Relaxed structures from a DFT study of these cases:
- N in place of one Si atom in the top plane of the Co/Si-terminated CoSi(100) surface
- N in place of one Si atom 3.0 Å below the Co/Si-terminated CoSi(100) surface
- N in place of one Si atom 4.4 Å below the Co/Si-terminated CoSi(100) surface

They can include metastable forms, forms that only their symmetry keeps from distorting, and reference structures, such as a clean host or a free molecule. Many lattices were held, and may come from another functional. Learned potentials proposed many of the starting structures, and made any amorphous part.

A slab (40 Co, 1 N and 39 Si atoms), relaxed in rev-vdW-DF2 with the first 24 atoms held:
80
Lattice="8.833 0 0 0 8.833 0 0 0 23.3" pbc="T T F"
Co 3.776 1.568 5.5
Co 8.193 1.568 5.5
Co 3.776 5.985 5.5
Co 8.193 5.985 5.5
Si 2.903 3.722 5.555
Si 7.319 3.722 5.555
Si 2.903 8.139 5.555
Si 7.319 8.139 5.555
Si 1.514 1.514 6.374
Si 5.93 1.514 6.374
Co 0.64 3.776 6.428
Co 5.056 3.776 6.428
Si 1.514 5.93 6.374
Si 5.93 5.93 6.374
Co 0.64 8.193 6.428
Co 5.056 8.193 6.428
Co 2.848 2.848 7.708
Co 7.265 2.848 7.708
Co 2.848 7.265 7.708
Co 7.265 7.265 7.708
Si 3.722 0.695 7.763
Si 8.139 0.695 7.763
Si 3.722 5.111 7.763
Si 8.139 5.111 7.763
Co 1.575 0.63 8.629
Co 5.995 0.63 8.631
Si 0.687 2.896 8.565
Si 5.107 2.895 8.564
Co 1.574 5.048 8.634
Co 5.992 5.05 8.634
Si 0.687 7.305 8.565
Si 5.103 7.307 8.566
Co 3.781 1.555 9.909
Co 8.192 1.56 9.916
Co 3.779 5.968 9.929
Co 8.194 5.97 9.929
Si 2.908 3.714 9.97
Si 7.323 3.716 9.978
Si 2.901 8.12 9.971
Si 7.316 8.121 9.974
Si 1.519 1.504 10.769
Si 5.93 1.511 10.78
Co 0.642 3.764 10.843
Co 5.061 3.767 10.83
Si 1.508 5.907 10.801
Si 5.93 5.919 10.796
Co 0.64 8.161 10.827
Co 5.055 8.174 10.826
Co 2.845 2.85 12.112
Co 7.265 2.846 12.131
Co 2.83 7.237 12.119
Co 7.268 7.244 12.128
Si 3.721 0.678 12.17
Si 8.14 0.673 12.167
Si 3.712 5.08 12.219
Si 8.152 5.085 12.23
Co 1.573 0.637 12.936
Co 6.003 0.637 12.982
Si 0.727 2.831 12.988
Si 5.125 2.905 12.992
Co 5.986 5.081 13.039
Si 0.69 7.341 13.023
Si 5.093 7.314 12.993
Co 1.551 5.033 13.074
Co 3.762 1.612 14.239
Co 8.056 1.541 14.325
Co 3.698 6.003 14.337
Co 8.214 5.994 14.371
Si 7.329 3.767 14.531
Si 7.276 8.106 14.498
Si 2.866 8.222 14.514
Si 2.873 3.732 14.564
Co 5.103 3.794 15.113
Co 5.075 8.203 15.097
Co 0.642 8.544 15.139
Si 5.84 1.578 15.16
Co 0.696 3.257 15.187
Si 5.88 6.009 15.195
Si 1.507 6.066 15.2
N 0.58 1.475 15.518

A slab (40 Co, 1 N and 39 Si atoms), relaxed in rev-vdW-DF2 with the first 24 atoms held:
80
Lattice="8.833 0 0 0 8.833 0 0 0 23.3" pbc="T T F"
Co 3.776 1.568 5.5
Co 8.193 1.568 5.5
Co 3.776 5.985 5.5
Co 8.193 5.985 5.5
Si 2.903 3.722 5.555
Si 7.319 3.722 5.555
Si 2.903 8.139 5.555
Si 7.319 8.139 5.555
Si 1.514 1.514 6.374
Si 5.93 1.514 6.374
Co 0.64 3.776 6.428
Co 5.056 3.776 6.428
Si 1.514 5.93 6.374
Si 5.93 5.93 6.374
Co 0.64 8.193 6.428
Co 5.056 8.193 6.428
Co 2.848 2.848 7.708
Co 7.265 2.848 7.708
Co 2.848 7.265 7.708
Co 7.265 7.265 7.708
Si 3.722 0.695 7.763
Si 8.139 0.695 7.763
Si 3.722 5.111 7.763
Si 8.139 5.111 7.763
Co 1.574 0.628 8.633
Co 5.99 0.632 8.633
Si 0.689 2.893 8.558
Si 5.102 2.891 8.565
Co 1.578 5.054 8.63
Co 5.989 5.051 8.633
Si 0.689 7.309 8.564
Si 5.102 7.309 8.568
Co 3.771 1.547 9.925
Co 8.196 1.553 9.918
Co 3.779 5.97 9.932
Co 8.199 5.975 9.922
Si 2.911 3.71 9.966
Si 7.316 3.712 9.961
Si 2.904 8.124 9.978
Si 7.316 8.119 9.967
Si 1.519 1.5 10.791
Si 5.919 1.502 10.784
Co 0.643 3.779 10.792
Co 5.063 3.759 10.832
Si 1.522 5.926 10.791
Si 5.931 5.916 10.795
Co 0.653 8.184 10.847
Co 5.05 8.173 10.841
Si 8.109 0.656 12.137
Co 2.838 2.838 12.119
Co 7.266 2.845 12.112
Co 7.271 7.241 12.119
Co 2.84 7.262 12.144
Si 3.697 0.67 12.217
Si 3.728 5.083 12.201
Si 8.158 5.097 12.203
Si 0.667 2.906 12.883
Co 5.999 0.626 12.986
Si 5.134 2.898 13
Co 1.569 5.037 13.044
Co 6.017 5.063 13.04
Si 0.699 7.307 13.003
Si 5.114 7.305 13.004
Co 1.516 0.729 13.174
Co 8.081 1.47 14.272
Co 3.802 1.606 14.281
Co 3.749 5.97 14.323
Co 8.222 5.957 14.362
Si 7.382 3.707 14.536
Si 2.96 3.762 14.531
Si 2.933 8.142 14.522
Si 7.274 8.068 14.519
N 0.928 1.354 14.954
Co 0.793 3.221 15.052
Co 5.166 3.779 15.126
Co 5.102 8.181 15.127
Co 0.661 8.332 15.067
Si 5.892 1.551 15.174
Si 1.535 6.03 15.178
Si 5.917 5.986 15.205

A slab (40 Co, 1 N and 39 Si atoms), relaxed in rev-vdW-DF2 with the first 24 atoms held:
80
Lattice="8.833 0 0 0 8.833 0 0 0 23.3" pbc="T T F"
Co 3.776 1.568 5.5
Co 8.193 1.568 5.5
Co 3.776 5.985 5.5
Co 8.193 5.985 5.5
Si 2.903 3.722 5.555
Si 7.319 3.722 5.555
Si 2.903 8.139 5.555
Si 7.319 8.139 5.555
Si 1.514 1.514 6.374
Si 5.93 1.514 6.374
Co 0.64 3.776 6.428
Co 5.056 3.776 6.428
Si 1.514 5.93 6.374
Si 5.93 5.93 6.374
Co 0.64 8.193 6.428
Co 5.056 8.193 6.428
Co 2.848 2.848 7.708
Co 7.265 2.848 7.708
Co 2.848 7.265 7.708
Co 7.265 7.265 7.708
Si 3.722 0.695 7.763
Si 8.139 0.695 7.763
Si 3.722 5.111 7.763
Si 8.139 5.111 7.763
Co 1.578 0.636 8.638
Co 5.991 0.633 8.63
Si 0.692 2.893 8.568
Si 5.102 2.894 8.564
Co 1.578 5.046 8.63
Co 5.994 5.045 8.632
Si 0.69 7.31 8.563
Si 5.103 7.308 8.564
Co 3.777 1.558 9.924
Co 8.194 1.555 9.918
Co 3.779 5.972 9.921
Co 8.196 5.97 9.914
Si 2.903 3.712 9.983
Si 7.329 3.712 9.978
Si 2.903 8.129 9.974
Si 7.317 8.122 9.963
Si 1.508 1.51 10.807
Si 5.932 1.507 10.779
Co 0.651 3.744 10.836
Co 5.06 3.766 10.825
Si 1.514 5.918 10.779
Si 5.924 5.92 10.783
Co 0.641 8.175 10.818
Co 5.052 8.181 10.828
Co 2.862 2.833 12.133
Co 7.266 2.834 12.122
Co 7.255 7.246 12.106
Co 2.84 7.255 12.113
Si 3.719 0.675 12.217
Si 8.141 0.664 12.163
Si 3.715 5.06 12.241
Si 8.158 5.079 12.191
Co 1.578 0.623 13.029
Co 5.973 0.63 12.989
Si 5.108 2.883 12.971
Co 1.547 5.083 12.98
Co 6.003 5.063 13.015
Si 0.694 7.289 12.983
Si 5.104 7.301 12.99
Si 0.784 2.93 13.102
Co 8.163 1.563 14.251
Co 8.151 5.95 14.314
Co 3.741 6.028 14.3
Co 3.835 1.628 14.479
Si 7.334 3.73 14.489
Si 7.303 8.101 14.491
Si 2.888 8.176 14.603
Co 2.291 3.663 14.91
Co 5.026 3.805 15.046
Si 1.519 5.937 15.132
Co 0.655 8.15 15.102
Co 5.106 8.189 15.12
Si 1.381 1.51 15.211
Si 6.05 1.476 15.171
Si 5.909 6.01 15.174
N 3.64 2.988 15.714

A slab (40 Co, 1 N and 39 Si atoms), relaxed in rev-vdW-DF2 with the first 24 atoms held:
80
Lattice="8.833 0 0 0 8.833 0 0 0 23.3" pbc="T T F"
Co 3.776 1.568 5.5
Co 8.193 1.568 5.5
Co 3.776 5.985 5.5
Co 8.193 5.985 5.5
Si 2.903 3.722 5.555
Si 7.319 3.722 5.555
Si 2.903 8.139 5.555
Si 7.319 8.139 5.555
Si 1.514 1.514 6.374
Si 5.93 1.514 6.374
Co 0.64 3.776 6.428
Co 5.056 3.776 6.428
Si 1.514 5.93 6.374
Si 5.93 5.93 6.374
Co 0.64 8.193 6.428
Co 5.056 8.193 6.428
Co 2.848 2.848 7.708
Co 7.265 2.848 7.708
Co 2.848 7.265 7.708
Co 7.265 7.265 7.708
Si 3.722 0.695 7.763
Si 8.139 0.695 7.763
Si 3.722 5.111 7.763
Si 8.139 5.111 7.763
Co 1.578 0.636 8.632
Co 5.99 0.634 8.633
Si 0.689 2.896 8.567
Si 5.105 2.897 8.569
Co 1.576 5.048 8.631
Co 5.992 5.043 8.637
Si 0.687 7.308 8.562
Si 5.105 7.305 8.564
Co 3.785 1.558 9.919
Co 8.189 1.558 9.916
Co 3.783 5.967 9.923
Co 8.189 5.968 9.92
Si 2.91 3.715 9.977
Si 7.321 3.711 9.986
Si 2.904 8.121 9.964
Si 7.314 8.124 9.967
Si 1.507 1.516 10.785
Si 5.931 1.506 10.793
Co 0.649 3.753 10.831
Si 1.511 5.925 10.781
Si 5.924 5.911 10.8
Co 0.639 8.182 10.806
Co 5.061 8.167 10.825
Co 5.057 3.768 10.854
Co 2.855 2.823 12.115
Co 7.252 2.838 12.131
Co 2.869 7.248 12.11
Co 7.249 7.257 12.114
Si 3.74 0.658 12.166
Si 8.149 0.685 12.177
Si 8.137 5.081 12.195
Si 3.705 5.064 12.254
Si 0.685 7.316 12.943
Co 1.593 0.633 12.974
Co 6.003 0.62 13.004
Si 5.095 2.902 13.046
Co 1.523 5.092 12.981
Si 5.103 7.279 13.008
Si 0.763 2.95 13.076
Co 5.984 5.058 13.054
Co 3.784 1.486 14.275
Co 8.211 1.596 14.284
Co 8.156 5.988 14.301
Co 3.706 5.95 14.408
Si 7.389 3.756 14.514
Si 2.906 8.151 14.505
Si 7.322 8.18 14.541
Co 2.706 3.636 14.603
Si 1.551 1.628 15.116
Si 1.447 6.05 15.068
Co 0.692 8.236 15.051
Co 5.103 8.162 15.118
Si 5.956 1.516 15.17
Co 5.164 3.736 15.209
Si 6.008 6.049 15.213
N 3.691 4.607 15.65

A slab (40 Co, 1 N and 39 Si atoms), relaxed in rev-vdW-DF2 with the first 24 atoms held:
80
Lattice="8.833 0 0 0 8.833 0 0 0 23.3" pbc="T T F"
Co 3.776 1.568 5.5
Co 8.193 1.568 5.5
Co 3.776 5.985 5.5
Co 8.193 5.985 5.5
Si 2.903 3.722 5.555
Si 7.319 3.722 5.555
Si 2.903 8.139 5.555
Si 7.319 8.139 5.555
Si 1.514 1.514 6.374
Si 5.93 1.514 6.374
Co 0.64 3.776 6.428
Co 5.056 3.776 6.428
Si 1.514 5.93 6.374
Si 5.93 5.93 6.374
Co 0.64 8.193 6.428
Co 5.056 8.193 6.428
Co 2.848 2.848 7.708
Co 7.265 2.848 7.708
Co 2.848 7.265 7.708
Co 7.265 7.265 7.708
Si 3.722 0.695 7.763
Si 8.139 0.695 7.763
Si 3.722 5.111 7.763
Si 8.139 5.111 7.763
Co 1.574 0.633 8.629
Co 5.993 0.635 8.635
Si 0.686 2.892 8.563
Si 5.106 2.896 8.563
Co 5.991 5.045 8.637
Co 1.576 5.051 8.631
Si 0.687 7.308 8.563
Si 5.106 7.306 8.565
Co 3.79 1.556 9.914
Co 8.187 1.554 9.926
Co 3.793 5.966 9.931
Co 8.189 5.972 9.922
Si 2.914 3.718 9.965
Si 7.317 3.709 9.982
Si 2.907 8.126 9.961
Si 7.318 8.124 9.969
Si 1.516 1.498 10.779
Si 5.928 1.519 10.793
Co 0.636 3.752 10.812
Co 5.067 3.771 10.849
Si 1.515 5.917 10.784
Si 5.932 5.91 10.807
Co 0.638 8.174 10.823
Co 5.062 8.185 10.817
Co 2.86 2.825 12.069
Co 7.264 7.24 12.122
Co 2.849 7.267 12.092
Si 3.724 0.679 12.203
Si 8.144 0.672 12.186
Co 7.262 2.848 12.153
Si 8.148 5.089 12.19
Si 3.735 5.072 12.252
Co 1.567 0.608 12.999
Co 5.991 0.67 13.006
Si 0.758 2.872 12.962
Co 1.567 5.079 12.965
Si 0.7 7.281 12.983
Si 5.137 7.349 12.952
Si 5.064 2.899 13.057
Co 5.999 4.988 13.14
Co 8.18 1.571 14.318
Co 3.819 6.16 14.279
Co 3.769 1.541 14.387
Co 3.38 3.916 14.405
Co 8.181 5.947 14.352
Si 7.509 3.736 14.47
Si 7.331 8.156 14.526
Si 2.888 8.178 14.609
Co 0.95 3.715 15.047
Si 1.603 5.967 15.102
Si 5.952 6.146 15.148
Co 0.67 8.082 15.146
Co 5.116 8.236 15.078
Si 1.396 1.334 15.233
Si 5.971 1.477 15.2
N 2.546 2.678 15.397

A slab (40 Co, 1 N and 39 Si atoms), relaxed in rev-vdW-DF2 with the first 24 atoms held:
80
Lattice="8.833 0 0 0 8.833 0 0 0 23.3" pbc="T T F"
Co 3.776 1.568 5.5
Co 8.193 1.568 5.5
Co 3.776 5.985 5.5
Co 8.193 5.985 5.5
Si 2.903 3.722 5.555
Si 7.319 3.722 5.555
Si 2.903 8.139 5.555
Si 7.319 8.139 5.555
Si 1.514 1.514 6.374
Si 5.93 1.514 6.374
Co 0.64 3.776 6.428
Co 5.056 3.776 6.428
Si 1.514 5.93 6.374
Si 5.93 5.93 6.374
Co 0.64 8.193 6.428
Co 5.056 8.193 6.428
Co 2.848 2.848 7.708
Co 7.265 2.848 7.708
Co 2.848 7.265 7.708
Co 7.265 7.265 7.708
Si 3.722 0.695 7.763
Si 8.139 0.695 7.763
Si 3.722 5.111 7.763
Si 8.139 5.111 7.763
Co 1.576 0.628 8.628
Co 5.995 0.634 8.632
Si 0.694 2.89 8.575
Si 5.111 2.891 8.563
Co 5.993 5.047 8.629
Co 1.578 5.052 8.628
Si 0.698 7.313 8.572
Si 5.105 7.312 8.57
Co 3.78 1.566 9.872
Co 8.208 1.553 9.926
Co 3.768 5.978 9.917
Co 8.191 5.971 9.914
Si 2.896 3.706 9.975
Si 7.31 3.691 9.967
Si 7.316 8.127 9.973
Si 2.943 8.182 10.027
Si 1.57 1.484 10.815
Si 5.844 1.455 10.836
Co 0.637 3.778 10.827
Co 5.05 3.758 10.815
Si 1.517 5.941 10.78
Si 5.924 5.917 10.781
Co 5.091 8.139 10.82
Co 0.644 8.168 10.831
Co 7.237 2.829 12.106
Co 2.817 2.889 12.127
Co 7.25 7.24 12.126
Co 2.885 7.264 12.126
Si 8.132 0.677 12.156
Si 3.726 5.087 12.193
Si 8.123 5.081 12.18
Si 5.077 2.843 12.936
Co 6.047 0.596 13.026
Si 0.673 2.912 12.989
Co 5.976 5.029 13.006
Co 1.567 5.071 13.003
Si 0.658 7.29 13
Si 5.079 7.336 13.001
Co 1.486 0.705 13.062
N 3.13 8.811 13.245
Co 3.766 1.469 14.125
Co 8.129 1.56 14.287
Co 3.748 5.925 14.343
Co 8.135 5.949 14.312
Si 2.877 3.656 14.506
Si 7.29 3.706 14.524
Si 7.327 8.121 14.521
Si 2.904 8.021 14.878
Si 5.889 1.572 15.141
Co 5.067 3.718 15.074
Co 0.667 3.761 15.119
Co 0.675 8.178 15.137
Si 1.393 1.575 15.232
Si 1.465 5.947 15.16
Si 5.903 5.951 15.154
Co 5.147 8.178 15.164

A slab (40 Co, 1 N and 39 Si atoms), relaxed in rev-vdW-DF2 with the first 24 atoms held:
80
Lattice="8.833 0 0 0 8.833 0 0 0 23.3" pbc="T T F"
Co 3.776 1.568 5.5
Co 8.193 1.568 5.5
Co 3.776 5.985 5.5
Co 8.193 5.985 5.5
Si 2.903 3.722 5.555
Si 7.319 3.722 5.555
Si 2.903 8.139 5.555
Si 7.319 8.139 5.555
Si 1.514 1.514 6.374
Si 5.93 1.514 6.374
Co 0.64 3.776 6.428
Co 5.056 3.776 6.428
Si 1.514 5.93 6.374
Si 5.93 5.93 6.374
Co 0.64 8.193 6.428
Co 5.056 8.193 6.428
Co 2.848 2.848 7.708
Co 7.265 2.848 7.708
Co 2.848 7.265 7.708
Co 7.265 7.265 7.708
Si 3.722 0.695 7.763
Si 8.139 0.695 7.763
Si 3.722 5.111 7.763
Si 8.139 5.111 7.763
Co 1.579 0.624 8.622
Co 5.997 0.63 8.633
Si 0.686 2.891 8.563
Si 5.112 2.894 8.564
Co 1.579 5.044 8.634
Co 5.993 5.045 8.639
Si 0.698 7.309 8.574
Si 5.102 7.312 8.571
Co 3.785 1.569 9.862
Co 8.189 1.555 9.923
Co 3.777 5.967 9.921
Co 8.199 5.974 9.921
Si 2.905 3.698 9.982
Si 7.315 3.704 9.974
Si 7.321 8.128 9.979
Si 2.936 8.166 10.029
Si 1.513 1.506 10.746
Si 5.879 1.475 10.823
Co 0.65 3.753 10.833
Si 1.515 5.915 10.782
Si 5.929 5.928 10.788
Co 5.076 8.164 10.815
Co 5.048 3.748 10.85
Co 0.655 8.196 10.853
Co 7.275 2.838 12.114
Co 2.826 7.19 12.117
Co 7.259 7.262 12.133
Si 8.149 0.679 12.187
Co 2.838 2.748 12.161
Si 3.729 5.077 12.198
Si 8.146 5.099 12.186
N 3.411 1.017 12.547
Co 1.671 0.681 13.04
Co 6.036 0.651 13.032
Si 0.676 2.918 13.018
Si 5.164 2.918 13.007
Co 1.586 5.043 13.028
Co 5.995 5.082 13.011
Si 0.714 7.316 13.009
Si 5.054 7.37 12.957
Co 3.713 1.583 14.243
Co 8.163 1.571 14.304
Co 3.731 5.978 14.31
Co 8.151 5.984 14.306
Si 7.316 3.741 14.535
Si 7.313 8.149 14.522
Si 2.884 3.765 14.617
Si 2.87 8.105 14.596
Co 0.679 3.778 15.139
Co 5.1 3.805 15.103
Si 5.893 6.042 15.134
Co 0.669 8.204 15.118
Co 5.071 8.243 15.066
Si 1.436 1.577 15.247
Si 5.892 1.607 15.163
Si 1.464 5.992 15.191

A slab (40 Co, 1 N and 39 Si atoms), relaxed in rev-vdW-DF2 with the first 24 atoms held:
80
Lattice="8.833 0 0 0 8.833 0 0 0 23.3" pbc="T T F"
Co 3.776 1.568 5.5
Co 8.193 1.568 5.5
Co 3.776 5.985 5.5
Co 8.193 5.985 5.5
Si 2.903 3.722 5.555
Si 7.319 3.722 5.555
Si 2.903 8.139 5.555
Si 7.319 8.139 5.555
Si 1.514 1.514 6.374
Si 5.93 1.514 6.374
Co 0.64 3.776 6.428
Co 5.056 3.776 6.428
Si 1.514 5.93 6.374
Si 5.93 5.93 6.374
Co 0.64 8.193 6.428
Co 5.056 8.193 6.428
Co 2.848 2.848 7.708
Co 7.265 2.848 7.708
Co 2.848 7.265 7.708
Co 7.265 7.265 7.708
Si 3.722 0.695 7.763
Si 8.139 0.695 7.763
Si 3.722 5.111 7.763
Si 8.139 5.111 7.763
Si 5.104 7.288 8.54
Co 1.602 0.629 8.64
Si 0.694 2.9 8.564
Si 5.113 2.936 8.566
Co 1.584 5.046 8.634
Co 6.004 5.062 8.631
Si 0.689 7.306 8.561
Co 5.962 0.625 8.731
Co 3.889 1.517 9.928
Co 8.264 1.556 9.902
Co 3.786 5.988 9.917
Co 8.2 5.963 9.916
Si 7.285 3.648 9.998
Si 2.923 3.701 9.973
Si 2.879 8.099 9.973
Si 7.372 8.125 9.968
N 5.618 1.147 10.51
Si 1.527 1.5 10.791
Co 0.653 3.76 10.822
Co 5.051 3.825 10.833
Si 1.519 5.913 10.788
Si 5.944 5.928 10.778
Co 0.663 8.172 10.834
Co 5.042 8.245 10.798
Si 8.108 0.714 12.142
Co 2.856 2.82 12.11
Co 7.285 2.863 12.134
Co 2.844 7.259 12.133
Co 7.25 7.269 12.104
Si 3.717 0.666 12.249
Si 3.728 5.092 12.196
Si 8.146 5.089 12.18
Si 5.143 2.86 12.94
Co 1.563 0.649 13.016
Co 5.995 0.643 13.026
Si 0.697 2.898 12.992
Co 1.581 5.068 13.01
Co 5.995 5.076 13.005
Si 0.686 7.324 13.001
Si 5.111 7.32 12.993
Co 3.729 1.576 14.33
Co 8.15 1.563 14.3
Co 3.727 5.986 14.309
Co 8.142 5.988 14.296
Si 2.901 3.738 14.522
Si 7.319 3.735 14.5
Si 2.893 8.159 14.546
Si 7.31 8.163 14.515
Si 5.902 1.593 15.147
Co 0.683 3.794 15.105
Co 5.101 3.789 15.077
Co 0.675 8.208 15.114
Co 5.094 8.201 15.111
Si 1.471 1.592 15.17
Si 1.469 6.008 15.163
Si 5.89 6.008 15.157

A slab (40 Co, 1 N and 39 Si atoms), relaxed in rev-vdW-DF2 with the first 24 atoms held:
80
Lattice="8.833 0 0 0 8.833 0 0 0 23.3" pbc="T T F"
Co 3.776 1.568 5.5
Co 8.193 1.568 5.5
Co 3.776 5.985 5.5
Co 8.193 5.985 5.5
Si 2.903 3.722 5.555
Si 7.319 3.722 5.555
Si 2.903 8.139 5.555
Si 7.319 8.139 5.555
Si 1.514 1.514 6.374
Si 5.93 1.514 6.374
Co 0.64 3.776 6.428
Co 5.056 3.776 6.428
Si 1.514 5.93 6.374
Si 5.93 5.93 6.374
Co 0.64 8.193 6.428
Co 5.056 8.193 6.428
Co 2.848 2.848 7.708
Co 7.265 2.848 7.708
Co 2.848 7.265 7.708
Co 7.265 7.265 7.708
Si 3.722 0.695 7.763
Si 8.139 0.695 7.763
Si 3.722 5.111 7.763
Si 8.139 5.111 7.763
Si 5.109 7.3 8.539
Co 1.599 0.638 8.646
Co 5.971 0.635 8.573
Si 0.688 2.913 8.564
Si 5.128 2.873 8.591
Co 5.993 5.041 8.625
Co 1.579 5.059 8.635
Si 0.671 7.319 8.563
Co 8.241 1.575 9.894
Co 3.754 5.985 9.914
Co 8.171 5.991 9.91
Co 3.869 1.567 9.999
Si 7.248 3.629 10.006
Si 2.901 3.72 9.981
Si 2.855 8.098 9.96
Si 7.289 8.199 9.974
Co 5.028 8.12 10.733
Si 1.501 1.526 10.793
Co 0.625 3.787 10.822
Si 1.486 5.944 10.789
Si 5.937 5.929 10.763
Co 0.625 8.195 10.824
Co 5.027 3.828 10.855
N 5.056 1.031 11.316
Si 8.077 0.754 12.121
Co 2.786 2.873 12.144
Co 2.831 7.308 12.139
Co 7.229 7.292 12.115
Co 7.246 2.914 12.162
Si 3.689 5.126 12.197
Si 8.117 5.121 12.176
Si 3.599 0.664 12.335
Co 1.484 0.693 13.038
Co 5.966 0.732 12.978
Si 0.645 2.947 13.007
Si 5.087 2.951 13.001
Co 1.544 5.118 13.018
Co 5.963 5.109 13.011
Si 5.083 7.315 12.995
Si 0.649 7.356 12.999
Co 8.092 1.603 14.304
Co 3.686 6.024 14.325
Co 8.106 6.023 14.3
Co 3.685 1.625 14.356
Si 7.276 3.782 14.519
Si 7.275 8.195 14.481
Si 2.855 3.791 14.554
Si 2.842 8.195 14.605
Co 0.638 3.834 15.123
Co 5.062 3.85 15.118
Co 0.628 8.25 15.119
Co 5.063 8.275 15.064
Si 1.4 1.631 15.194
Si 5.86 1.652 15.168
Si 1.424 6.05 15.177
Si 5.857 6.064 15.167
